Relaxed structures from a DFT study of hfac adsorbed on Ru(0001)

They can include metastable forms and reference structures, such as a clean host or a free molecule. Learned potentials proposed many of the starting structures, and made any amorphous part.

A slab (C5F6HO2Ru100), relaxed in rev-vdW-DF2 with the first 50 atoms held:
114
Lattice="13.5531 0 0 -6.7765 11.7373 0 0 0 25" pbc="T T F"
Ru 0 1.565 6
Ru 2.711 1.565 6
Ru 5.421 1.565 6
Ru 8.132 1.565 6
Ru 10.842 1.565 6
Ru -1.355 3.912 6
Ru 1.355 3.912 6
Ru 4.066 3.912 6
Ru 6.777 3.912 6
Ru 9.487 3.912 6
Ru -2.711 6.26 6
Ru 0 6.26 6
Ru 2.711 6.26 6
Ru 5.421 6.26 6
Ru 8.132 6.26 6
Ru -4.066 8.607 6
Ru -1.355 8.607 6
Ru 1.355 8.607 6
Ru 4.066 8.607 6
Ru 6.776 8.607 6
Ru -5.421 10.955 6
Ru -2.711 10.955 6
Ru 0 10.955 6
Ru 2.711 10.955 6
Ru 5.421 10.955 6
Ru 1.355 0.782 8.138
Ru 4.066 0.782 8.138
Ru 6.777 0.782 8.138
Ru 9.487 0.782 8.138
Ru 12.198 0.782 8.138
Ru 0 3.13 8.138
Ru 2.711 3.13 8.138
Ru 5.421 3.13 8.138
Ru 8.132 3.13 8.138
Ru 10.843 3.13 8.138
Ru -1.355 5.477 8.138
Ru 1.355 5.477 8.138
Ru 4.066 5.477 8.138
Ru 6.777 5.477 8.138
Ru 9.487 5.477 8.138
Ru -2.711 7.825 8.138
Ru 0 7.825 8.138
Ru 2.711 7.825 8.138
Ru 5.421 7.825 8.138
Ru 8.132 7.825 8.138
Ru -4.066 10.172 8.138
Ru -1.355 10.172 8.138
Ru 1.355 10.172 8.138
Ru 4.066 10.172 8.138
Ru 6.777 10.172 8.138
Ru 6.765 8.603 10.248
Ru 0.006 1.571 10.282
Ru 2.703 1.569 10.281
Ru 5.426 1.571 10.276
Ru 8.136 1.569 10.274
Ru 10.838 1.572 10.284
Ru -1.351 3.916 10.279
Ru 1.355 3.917 10.273
Ru 4.066 3.912 10.274
Ru 6.778 3.915 10.277
Ru 9.489 3.908 10.284
Ru -2.703 6.264 10.283
Ru 0.003 6.259 10.273
Ru 2.707 6.259 10.273
Ru 5.419 6.254 10.268
Ru 8.136 6.257 10.273
Ru -4.067 8.614 10.271
Ru -1.355 8.6 10.281
Ru 1.354 8.608 10.274
Ru 4.059 8.61 10.268
Ru -5.418 10.951 10.271
Ru -2.711 10.955 10.281
Ru 0.008 10.957 10.277
Ru 2.713 10.956 10.276
Ru 5.419 10.962 10.273
Ru 4.119 0.818 12.327
Ru 6.787 0.788 12.338
Ru 9.49 0.784 12.339
Ru 12.171 0.806 12.337
Ru 0.009 3.134 12.337
Ru 2.716 3.142 12.338
Ru 5.424 3.137 12.338
Ru 8.134 3.132 12.339
Ru 10.856 3.137 12.342
Ru 9.495 5.446 12.337
Ru -1.346 5.484 12.338
Ru 1.36 5.479 12.343
Ru 4.064 5.472 12.334
Ru 6.766 5.474 12.337
Ru 0.013 7.822 12.34
Ru 2.704 7.826 12.336
Ru 5.382 7.803 12.321
Ru -1.295 10.199 12.327
Ru 1.364 10.172 12.34
Ru 4.056 10.166 12.337
Ru 1.385 0.773 12.369
Ru 8.084 7.782 12.385
Ru -2.701 7.855 12.368
Ru 6.713 10.158 12.386
Ru -3.991 10.212 12.455
O -3.528 8.847 14.086
O -4.94 11.3 14.085
C -4.763 8.256 14.337
C -6.072 10.529 14.338
C 7.592 9.079 14.442
F 12.965 0.693 15.048
F 9.783 6.178 15.041
H 6.763 8.602 14.966
C 8.896 7.157 15.393
C 6.587 11.171 15.396
F 7.706 6.554 15.62
F 5.466 10.446 15.621
F -4.222 7.662 16.57
F -6.311 11.288 16.573

A slab (C5F6HO2Ru100), relaxed in rev-vdW-DF2 with the first 50 atoms held:
114
Lattice="13.5531 0 0 -6.7765 11.7373 0 0 0 25" pbc="T T F"
Ru 0 1.565 6
Ru 2.711 1.565 6
Ru 5.421 1.565 6
Ru 8.132 1.565 6
Ru 10.842 1.565 6
Ru -1.355 3.912 6
Ru 1.355 3.912 6
Ru 4.066 3.912 6
Ru 6.777 3.912 6
Ru 9.487 3.912 6
Ru -2.711 6.26 6
Ru 0 6.26 6
Ru 2.711 6.26 6
Ru 5.421 6.26 6
Ru 8.132 6.26 6
Ru -4.066 8.607 6
Ru -1.355 8.607 6
Ru 1.355 8.607 6
Ru 4.066 8.607 6
Ru 6.776 8.607 6
Ru -5.421 10.955 6
Ru -2.711 10.955 6
Ru 0 10.955 6
Ru 2.711 10.955 6
Ru 5.421 10.955 6
Ru 1.355 0.782 8.138
Ru 4.066 0.782 8.138
Ru 6.777 0.782 8.138
Ru 9.487 0.782 8.138
Ru 12.198 0.782 8.138
Ru 0 3.13 8.138
Ru 2.711 3.13 8.138
Ru 5.421 3.13 8.138
Ru 8.132 3.13 8.138
Ru 10.843 3.13 8.138
Ru -1.355 5.477 8.138
Ru 1.355 5.477 8.138
Ru 4.066 5.477 8.138
Ru 6.777 5.477 8.138
Ru 9.487 5.477 8.138
Ru -2.711 7.825 8.138
Ru 0 7.825 8.138
Ru 2.711 7.825 8.138
Ru 5.421 7.825 8.138
Ru 8.132 7.825 8.138
Ru -4.066 10.172 8.138
Ru -1.355 10.172 8.138
Ru 1.355 10.172 8.138
Ru 4.066 10.172 8.138
Ru 6.777 10.172 8.138
Ru 10.833 1.546 10.245
Ru -0.003 1.565 10.281
Ru 2.708 1.564 10.273
Ru 5.416 1.571 10.282
Ru 8.135 1.57 10.28
Ru -1.336 3.92 10.255
Ru 1.362 3.914 10.28
Ru 4.066 3.912 10.28
Ru 6.786 3.909 10.29
Ru 9.471 3.92 10.252
Ru -2.709 6.26 10.271
Ru -0.003 6.261 10.284
Ru 2.707 6.258 10.279
Ru 5.416 6.258 10.28
Ru 8.115 6.263 10.274
Ru -4.07 8.611 10.273
Ru -1.354 8.608 10.279
Ru 1.351 8.609 10.285
Ru 4.069 8.604 10.279
Ru 6.777 8.611 10.276
Ru 2.708 10.943 10.275
Ru -5.423 10.956 10.275
Ru -2.715 10.956 10.268
Ru -0.002 10.956 10.278
Ru 5.425 10.951 10.277
Ru 1.351 0.786 12.34
Ru 4.047 0.778 12.333
Ru 6.73 0.776 12.337
Ru 12.215 0.773 12.329
Ru 0.028 3.116 12.339
Ru 2.717 3.129 12.343
Ru 5.399 3.148 12.339
Ru 10.881 3.127 12.29
Ru 1.357 5.48 12.338
Ru 4.06 5.48 12.343
Ru 6.759 5.494 12.338
Ru 9.525 5.527 12.345
Ru -0.001 7.837 12.344
Ru 2.712 7.821 12.339
Ru 5.423 7.824 12.343
Ru 8.127 7.835 12.334
Ru -2.714 7.876 12.329
Ru 1.347 10.134 12.334
Ru 4.081 10.148 12.333
Ru -4.067 10.179 12.34
Ru -1.363 10.168 12.334
Ru 6.777 10.169 12.346
Ru 9.489 0.772 12.363
Ru -1.414 5.48 12.394
Ru 8.135 3.132 12.497
O -2.808 5.159 14.072
O 9.223 1.027 14.338
C 10.561 3.765 14.283
C 8.533 2.166 14.514
C 9.109 3.475 14.495
F 6.569 0.874 14.931
H 8.552 4.258 15.023
F -0.754 3.673 15.14
C 7.315 1.936 15.403
C 11.504 3.312 15.398
F 6.485 2.998 15.487
F 11.492 1.978 15.586
F 11.172 3.894 16.58
F 7.688 1.606 16.654

A slab (C5F6HO2Ru100), relaxed in rev-vdW-DF2 with the first 50 atoms held:
114
Lattice="13.5531 0 0 -6.7765 11.7373 0 0 0 25" pbc="T T F"
Ru 0 1.565 6
Ru 2.711 1.565 6
Ru 5.421 1.565 6
Ru 8.132 1.565 6
Ru 10.842 1.565 6
Ru -1.355 3.912 6
Ru 1.355 3.912 6
Ru 4.066 3.912 6
Ru 6.777 3.912 6
Ru 9.487 3.912 6
Ru -2.711 6.26 6
Ru 0 6.26 6
Ru 2.711 6.26 6
Ru 5.421 6.26 6
Ru 8.132 6.26 6
Ru -4.066 8.607 6
Ru -1.355 8.607 6
Ru 1.355 8.607 6
Ru 4.066 8.607 6
Ru 6.776 8.607 6
Ru -5.421 10.955 6
Ru -2.711 10.955 6
Ru 0 10.955 6
Ru 2.711 10.955 6
Ru 5.421 10.955 6
Ru 1.355 0.782 8.138
Ru 4.066 0.782 8.138
Ru 6.777 0.782 8.138
Ru 9.487 0.782 8.138
Ru 12.198 0.782 8.138
Ru 0 3.13 8.138
Ru 2.711 3.13 8.138
Ru 5.421 3.13 8.138
Ru 8.132 3.13 8.138
Ru 10.843 3.13 8.138
Ru -1.355 5.477 8.138
Ru 1.355 5.477 8.138
Ru 4.066 5.477 8.138
Ru 6.777 5.477 8.138
Ru 9.487 5.477 8.138
Ru -2.711 7.825 8.138
Ru 0 7.825 8.138
Ru 2.711 7.825 8.138
Ru 5.421 7.825 8.138
Ru 8.132 7.825 8.138
Ru -4.066 10.172 8.138
Ru -1.355 10.172 8.138
Ru 1.355 10.172 8.138
Ru 4.066 10.172 8.138
Ru 6.777 10.172 8.138
Ru 5.432 6.253 10.242
Ru -0.005 1.564 10.278
Ru 2.708 1.563 10.279
Ru 5.418 1.559 10.286
Ru 8.13 1.567 10.281
Ru 10.84 1.567 10.275
Ru -1.358 3.913 10.277
Ru 1.352 3.911 10.272
Ru 4.065 3.913 10.266
Ru 6.781 3.921 10.287
Ru 9.487 3.914 10.274
Ru -2.713 6.258 10.277
Ru -0.009 6.258 10.276
Ru 2.703 6.259 10.265
Ru 8.124 6.255 10.282
Ru -4.068 8.608 10.28
Ru -1.357 8.604 10.277
Ru 1.344 8.616 10.28
Ru 4.056 8.619 10.258
Ru 6.784 8.61 10.264
Ru -5.414 10.963 10.283
Ru -2.712 10.953 10.277
Ru -0.002 10.954 10.281
Ru 2.714 10.961 10.282
Ru 5.409 10.956 10.283
Ru 1.363 0.8 12.338
Ru 4.062 0.776 12.341
Ru 6.778 0.779 12.34
Ru 9.474 0.804 12.34
Ru 12.196 0.804 12.337
Ru -0.003 3.123 12.341
Ru 2.696 3.128 12.334
Ru 5.424 3.089 12.334
Ru 8.147 3.115 12.342
Ru 10.844 3.132 12.346
Ru -1.363 5.476 12.343
Ru 1.33 5.461 12.335
Ru 4.065 5.455 12.346
Ru 9.496 5.474 12.34
Ru -2.712 7.823 12.339
Ru -0.011 7.819 12.339
Ru 2.666 7.809 12.337
Ru 8.162 7.828 12.333
Ru 5.412 7.889 12.35
Ru -4.057 10.168 12.34
Ru -1.352 10.166 12.342
Ru 1.325 10.182 12.338
Ru 6.822 10.195 12.335
Ru 6.757 5.461 12.415
Ru 4.074 10.176 12.404
C 4.325 7.229 14.202
O 6.071 5.486 14.324
O 4.254 9.627 14.345
C 4.754 5.812 14.382
H 3.227 7.377 14.399
C 5.032 8.511 14.375
F 6.821 9.909 15.051
F 7.136 7.761 15.318
C 6.189 8.719 15.347
F 4.224 3.712 15.4
C 4.05 5.051 15.506
F 2.711 5.293 15.527
F 5.744 8.822 16.615
F 4.54 5.424 16.714

A slab (C5F6HO2Ru100), relaxed in rev-vdW-DF2 with the first 50 atoms held:
114
Lattice="13.5531 0 0 -6.7765 11.7373 0 0 0 25" pbc="T T F"
Ru 0 1.565 6
Ru 2.711 1.565 6
Ru 5.421 1.565 6
Ru 8.132 1.565 6
Ru 10.842 1.565 6
Ru -1.355 3.912 6
Ru 1.355 3.912 6
Ru 4.066 3.912 6
Ru 6.777 3.912 6
Ru 9.487 3.912 6
Ru -2.711 6.26 6
Ru 0 6.26 6
Ru 2.711 6.26 6
Ru 5.421 6.26 6
Ru 8.132 6.26 6
Ru -4.066 8.607 6
Ru -1.355 8.607 6
Ru 1.355 8.607 6
Ru 4.066 8.607 6
Ru 6.776 8.607 6
Ru -5.421 10.955 6
Ru -2.711 10.955 6
Ru 0 10.955 6
Ru 2.711 10.955 6
Ru 5.421 10.955 6
Ru 1.355 0.782 8.138
Ru 4.066 0.782 8.138
Ru 6.777 0.782 8.138
Ru 9.487 0.782 8.138
Ru 12.198 0.782 8.138
Ru 0 3.13 8.138
Ru 2.711 3.13 8.138
Ru 5.421 3.13 8.138
Ru 8.132 3.13 8.138
Ru 10.843 3.13 8.138
Ru -1.355 5.477 8.138
Ru 1.355 5.477 8.138
Ru 4.066 5.477 8.138
Ru 6.777 5.477 8.138
Ru 9.487 5.477 8.138
Ru -2.711 7.825 8.138
Ru 0 7.825 8.138
Ru 2.711 7.825 8.138
Ru 5.421 7.825 8.138
Ru 8.132 7.825 8.138
Ru -4.066 10.172 8.138
Ru -1.355 10.172 8.138
Ru 1.355 10.172 8.138
Ru 4.066 10.172 8.138
Ru 6.777 10.172 8.138
Ru -2.708 10.937 10.249
Ru -0.005 10.937 10.248
Ru -0.002 1.565 10.282
Ru 2.714 1.559 10.281
Ru 5.42 1.572 10.255
Ru 8.128 1.559 10.281
Ru 10.843 1.564 10.283
Ru -1.357 3.905 10.284
Ru 1.352 3.912 10.281
Ru 4.057 3.914 10.276
Ru 6.783 3.913 10.277
Ru 9.487 3.911 10.281
Ru -2.715 6.258 10.276
Ru 0.002 6.258 10.276
Ru 2.707 6.262 10.273
Ru 5.419 6.256 10.28
Ru 8.131 6.26 10.275
Ru -4.071 8.605 10.28
Ru -1.356 8.592 10.28
Ru 1.36 8.604 10.28
Ru 4.065 8.612 10.273
Ru 6.777 8.613 10.272
Ru -5.421 10.954 10.279
Ru 2.707 10.954 10.278
Ru 5.42 10.955 10.272
Ru 1.332 0.769 12.343
Ru 9.514 0.766 12.343
Ru 12.199 0.78 12.342
Ru -0.003 3.136 12.337
Ru 10.841 3.134 12.337
Ru -1.356 5.472 12.338
Ru 1.349 5.486 12.339
Ru 4.06 5.534 12.331
Ru 6.775 5.534 12.333
Ru 9.492 5.486 12.339
Ru -2.717 7.816 12.339
Ru 0.007 7.815 12.339
Ru 2.711 7.834 12.343
Ru 5.423 7.837 12.336
Ru 8.133 7.833 12.341
Ru -1.355 10.122 12.321
Ru -4.071 10.156 12.336
Ru 1.358 10.156 12.336
Ru 4.065 10.173 12.34
Ru 6.775 10.173 12.339
Ru 4.058 0.75 12.37
Ru 6.789 0.75 12.367
Ru 2.753 3.138 12.365
Ru 8.09 3.136 12.37
Ru 5.419 3.221 12.446
O 3.989 2.867 14.122
O 6.843 2.863 14.119
C 4.105 1.511 14.367
C 6.724 1.504 14.363
C 5.412 0.883 14.458
H -1.366 11.645 14.95
F 1.792 1.296 14.999
F 9.03 1.302 15.022
C 3.079 1.018 15.381
C 7.743 1.014 15.388
F -3.624 11.418 15.577
F 0.896 11.413 15.579
F 3.255 1.618 16.579
F 7.547 1.609 16.586

A slab (C5F6HO2Ru100), relaxed in rev-vdW-DF2 with the first 50 atoms held:
114
Lattice="13.5531 0 0 -6.7765 11.7373 0 0 0 25" pbc="T T F"
Ru 0 1.565 6
Ru 2.711 1.565 6
Ru 5.421 1.565 6
Ru 8.132 1.565 6
Ru 10.842 1.565 6
Ru -1.355 3.912 6
Ru 1.355 3.912 6
Ru 4.066 3.912 6
Ru 6.777 3.912 6
Ru 9.487 3.912 6
Ru -2.711 6.26 6
Ru 0 6.26 6
Ru 2.711 6.26 6
Ru 5.421 6.26 6
Ru 8.132 6.26 6
Ru -4.066 8.607 6
Ru -1.355 8.607 6
Ru 1.355 8.607 6
Ru 4.066 8.607 6
Ru 6.776 8.607 6
Ru -5.421 10.955 6
Ru -2.711 10.955 6
Ru 0 10.955 6
Ru 2.711 10.955 6
Ru 5.421 10.955 6
Ru 1.355 0.782 8.138
Ru 4.066 0.782 8.138
Ru 6.777 0.782 8.138
Ru 9.487 0.782 8.138
Ru 12.198 0.782 8.138
Ru 0 3.13 8.138
Ru 2.711 3.13 8.138
Ru 5.421 3.13 8.138
Ru 8.132 3.13 8.138
Ru 10.843 3.13 8.138
Ru -1.355 5.477 8.138
Ru 1.355 5.477 8.138
Ru 4.066 5.477 8.138
Ru 6.777 5.477 8.138
Ru 9.487 5.477 8.138
Ru -2.711 7.825 8.138
Ru 0 7.825 8.138
Ru 2.711 7.825 8.138
Ru 5.421 7.825 8.138
Ru 8.132 7.825 8.138
Ru -4.066 10.172 8.138
Ru -1.355 10.172 8.138
Ru 1.355 10.172 8.138
Ru 4.066 10.172 8.138
Ru 6.777 10.172 8.138
Ru 4.055 3.908 10.248
Ru -0.004 1.564 10.273
Ru 2.709 1.559 10.268
Ru 5.425 1.562 10.273
Ru 8.14 1.569 10.283
Ru 10.845 1.564 10.274
Ru -1.357 3.914 10.274
Ru 1.348 3.916 10.268
Ru 6.776 3.919 10.271
Ru 9.488 3.905 10.281
Ru -2.703 6.262 10.277
Ru 0.002 6.261 10.276
Ru 2.708 6.267 10.273
Ru 5.425 6.256 10.271
Ru 8.131 6.26 10.281
Ru -4.061 8.613 10.276
Ru -1.351 8.611 10.274
Ru 1.351 8.614 10.284
Ru 4.072 8.613 10.282
Ru 6.769 8.612 10.281
Ru -5.421 10.954 10.274
Ru -2.709 10.957 10.277
Ru 0.002 10.95 10.284
Ru 2.714 10.959 10.279
Ru 5.421 10.959 10.273
Ru 1.354 0.777 12.335
Ru 4.055 0.779 12.337
Ru 6.784 0.751 12.337
Ru 9.496 0.789 12.338
Ru 12.203 0.785 12.343
Ru -0.007 3.131 12.336
Ru 2.672 3.108 12.321
Ru 10.856 3.127 12.341
Ru -1.347 5.477 12.34
Ru 1.345 5.471 12.337
Ru 9.547 5.504 12.327
Ru -2.7 7.831 12.338
Ru 0.003 7.827 12.339
Ru 2.684 7.848 12.337
Ru 8.185 7.86 12.326
Ru -4.063 10.179 12.338
Ru -1.353 10.174 12.339
Ru 1.368 10.18 12.342
Ru 4.075 10.176 12.337
Ru 6.782 10.184 12.338
Ru 5.373 3.088 12.385
Ru 8.141 3.161 12.368
Ru 4.002 5.463 12.385
Ru 5.451 7.816 12.369
Ru 6.851 5.517 12.455
O 7.314 4.153 14.087
O 5.901 6.604 14.085
C 6.08 3.562 14.338
C 4.769 5.833 14.337
C 4.882 4.385 14.442
F 7.072 1.482 15.037
H 4.052 3.907 14.966
F 3.473 7.735 15.044
C 6.185 2.461 15.391
C 3.873 6.476 15.394
F 4.995 1.857 15.616
F 2.753 5.75 15.621
F 6.62 2.961 16.569
F 4.528 6.597 16.571

A slab (C5F6HO2Ru100), relaxed in rev-vdW-DF2 with the first 50 atoms held:
114
Lattice="13.5531 0 0 -6.7765 11.7373 0 0 0 25" pbc="T T F"
Ru 0 1.565 6
Ru 2.711 1.565 6
Ru 5.421 1.565 6
Ru 8.132 1.565 6
Ru 10.842 1.565 6
Ru -1.355 3.912 6
Ru 1.355 3.912 6
Ru 4.066 3.912 6
Ru 6.777 3.912 6
Ru 9.487 3.912 6
Ru -2.711 6.26 6
Ru 0 6.26 6
Ru 2.711 6.26 6
Ru 5.421 6.26 6
Ru 8.132 6.26 6
Ru -4.066 8.607 6
Ru -1.355 8.607 6
Ru 1.355 8.607 6
Ru 4.066 8.607 6
Ru 6.776 8.607 6
Ru -5.421 10.955 6
Ru -2.711 10.955 6
Ru 0 10.955 6
Ru 2.711 10.955 6
Ru 5.421 10.955 6
Ru 1.355 0.782 8.138
Ru 4.066 0.782 8.138
Ru 6.777 0.782 8.138
Ru 9.487 0.782 8.138
Ru 12.198 0.782 8.138
Ru 0 3.13 8.138
Ru 2.711 3.13 8.138
Ru 5.421 3.13 8.138
Ru 8.132 3.13 8.138
Ru 10.843 3.13 8.138
Ru -1.355 5.477 8.138
Ru 1.355 5.477 8.138
Ru 4.066 5.477 8.138
Ru 6.777 5.477 8.138
Ru 9.487 5.477 8.138
Ru -2.711 7.825 8.138
Ru 0 7.825 8.138
Ru 2.711 7.825 8.138
Ru 5.421 7.825 8.138
Ru 8.132 7.825 8.138
Ru -4.066 10.172 8.138
Ru -1.355 10.172 8.138
Ru 1.355 10.172 8.138
Ru 4.066 10.172 8.138
Ru 6.777 10.172 8.138
Ru 5.406 10.974 10.244
Ru -0.001 1.56 10.28
Ru 2.699 1.558 10.29
Ru 5.42 1.569 10.28
Ru 8.126 1.565 10.277
Ru 10.83 1.573 10.275
Ru -1.356 3.913 10.278
Ru 1.358 3.913 10.282
Ru 4.064 3.912 10.281
Ru 6.774 3.917 10.278
Ru 9.487 3.917 10.284
Ru -2.713 6.258 10.278
Ru 0.001 6.262 10.269
Ru 2.709 6.262 10.273
Ru 5.417 6.254 10.281
Ru 8.132 6.263 10.283
Ru -4.067 8.605 10.272
Ru -1.353 8.61 10.273
Ru 1.356 8.607 10.275
Ru 4.065 8.611 10.28
Ru 6.772 8.587 10.255
Ru -5.409 10.963 10.252
Ru -2.704 10.967 10.273
Ru 0 10.952 10.276
Ru 2.702 10.955 10.276
Ru 4.086 0.788 12.338
Ru 6.774 0.78 12.343
Ru 9.458 0.784 12.334
Ru 2.737 3.139 12.34
Ru 5.425 3.133 12.341
Ru 8.127 3.13 12.339
Ru 0.013 3.171 12.338
Ru 10.812 3.158 12.334
Ru -1.356 5.486 12.336
Ru 1.359 5.495 12.334
Ru 4.059 5.472 12.343
Ru 6.778 5.476 12.338
Ru 9.496 5.472 12.344
Ru -2.664 7.8 12.33
Ru 0.006 7.824 12.34
Ru 2.717 7.828 12.339
Ru 5.398 7.808 12.339
Ru -4.04 10.113 12.347
Ru 6.753 10.144 12.288
Ru -1.346 10.173 12.336
Ru 1.35 10.171 12.345
Ru 4.045 10.166 12.329
Ru 12.189 0.786 12.364
Ru 8.16 7.874 12.394
Ru 1.355 0.78 12.496
O -4.975 9.238 14.071
O 12.551 0.9 14.337
C 7.465 10.098 14.281
C 0.328 0.92 14.517
C -5.609 11.499 14.493
F 0.202 3.262 14.96
H -4.65 11.586 15.019
F 6.253 8.21 15.13
C 0.745 2.081 15.416
C 6.594 9.51 15.391
F 2.083 2.261 15.495
F 5.447 10.193 15.575
F 7.257 9.5 16.577
F 0.28 1.907 16.668
